Relaxed crystal structures

LaTaTcO6 (P1), relaxed in r2SCAN:
{"group": "P1", "cell": {"a": 5.521, "b": 5.529, "c": 5.532, "alpha": 119.74, "beta": 119.7, "gamma": 90.31}, "sites": [["La", "1a", 0, 0, 0], ["Ta", "1a", 0.2525, 0.7424, 0.4946], ["Tc", "1a", 0.7509, 0.2412, 0.4948], ["O", "1a", 0.0342, 0.0222, 0.4833], ["O", "1a", 0.4564, 0.449, 0.4847], ["O", "1a", 0.5124, 0.9347, 0.4511], ["O", "1a", 0.532, 0.0141, 0.993], ["O", "1a", 0.978, 0.4594, 0.9966], ["O", "1a", 0.9934, 0.5645, 0.5576]]}

KLaTaMoO6 (F-43m), relaxed in r2SCAN:
{"group": "F-43m", "cell": {"a": 8.037}, "sites": [["Mo", "4a", 0, 0, 0], ["Ta", "4b", 0.5, 0.5, 0.5], ["La", "4c", 0.25, 0.25, 0.25], ["K", "4d", 0.75, 0.75, 0.75], ["O", "24f", 0.2542, 0, 0]]}

NaLaTaMoO6 (P21), relaxed in r2SCAN:
{"group": "P2_1", "cell": {"a": 5.609, "b": 5.633, "c": 8.009, "beta": 89.7}, "sites": [["Mo", "2a", 0.2495, 0, 0.7475], ["Ta", "2a", 0.7538, 0.4997, 0.7317], ["La", "2a", 0.745, 0.0325, -0.0006], ["Na", "2a", 0.7564, 0.9807, 0.5006], ["O", "2a", 0.8264, 0.4838, 0.9945], ["O", "2a", 0.6737, 0.518, 0.5045], ["O", "2a", 0.4779, 0.2857, 0.802], ["O", "2a", 0.0317, 0.7043, 0.7214], ["O", "2a", 0.4623, 0.2707, 0.1979], ["O", "2a", 0.0492, 0.7141, 0.2802]]}

BaLaTaVO6 (P1), relaxed in r2SCAN:
{"group": "P1", "cell": {"a": 5.697, "b": 5.697, "c": 5.713, "alpha": 119.81, "beta": 119.66, "gamma": 90.25}, "sites": [["Ba", "1a", 0, 0, 0], ["La", "1a", 0.4903, 0.5087, 0.9961], ["Ta", "1a", 0.2516, 0.7498, 0.4997], ["V", "1a", 0.7508, 0.2481, 0.4998], ["O", "1a", 0.0445, 0.5189, 0.0113], ["O", "1a", 0.0573, 0.0418, 0.5237], ["O", "1a", 0.4678, 0.4775, 0.5271], ["O", "1a", 0.4747, 0.9582, 0.9869], ["O", "1a", 0.5364, 0.9684, 0.5177], ["O", "1a", 0.9267, 0.5139, 0.4259]]}

KLaTaMoO6 (P1), relaxed in r2SCAN:
{"group": "P1", "cell": {"a": 5.663, "b": 5.665, "c": 5.682, "alpha": 119.81, "beta": 119.63, "gamma": 90.26}, "sites": [["K", "1a", 0, 0, 0], ["La", "1a", 0.5098, 0.4928, 0.0052], ["Ta", "1a", 0.7488, 0.2497, 0.5008], ["Mo", "1a", 0.2499, 0.751, 0.5008], ["O", "1a", 0.0735, 0.4816, 0.5688], ["O", "1a", 0.4593, 0.0297, 0.477], ["O", "1a", 0.5252, 0.0401, 0.012], ["O", "1a", 0.5376, 0.5263, 0.4797], ["O", "1a", 0.9411, 0.9548, 0.4772], ["O", "1a", 0.9608, 0.4786, 0.9897]]}

LaTaTcO6 (F-43m), relaxed in r2SCAN:
{"group": "F-43m", "cell": {"a": 7.857}, "sites": [["Tc", "4a", 0, 0, 0], ["Ta", "4b", 0.5, 0.5, 0.5], ["La", "4c", 0.25, 0.25, 0.25], ["O", "24f", 0.2505, 0, 0]]}

LaTaTcO6 (F-43m), relaxed in r2SCANh:
{"group": "F-43m", "cell": {"a": 7.842}, "sites": [["Tc", "4a", 0, 0, 0], ["Ta", "4b", 0.5, 0.5, 0.5], ["La", "4c", 0.25, 0.25, 0.25], ["O", "24f", 0.2507, 0, 0]]}

LaTaTcO6 (C2/m), relaxed in r2SCAN:
{"group": "C2/m", "cell": {"a": 7.789, "b": 7.844, "c": 7.986, "beta": 90.07}, "sites": [["La", "4g", 0, 0.2454, 0], ["Tc", "4i", 0.2496, 0, 0.2504], ["Ta", "4i", 0.7498, 0, 0.2794], ["O", "4i", 0.2135, 0, 0.0018], ["O", "4i", 0.2804, 0, 0.4947], ["O", "4i", 0.5033, 0, 0.1987], ["O", "4i", -0.003, 0, 0.2616], ["O", "8j", 0.2491, 0.2536, 0.2226]]}

BaLaTaVO6 (F-43m), relaxed in r2SCAN:
{"group": "F-43m", "cell": {"a": 8.055}, "sites": [["V", "4a", 0, 0, 0], ["Ta", "4b", 0.5, 0.5, 0.5], ["La", "4c", 0.25, 0.25, 0.25], ["Ba", "4d", 0.75, 0.75, 0.75], ["O", "24f", 0.2537, 0, 0]]}
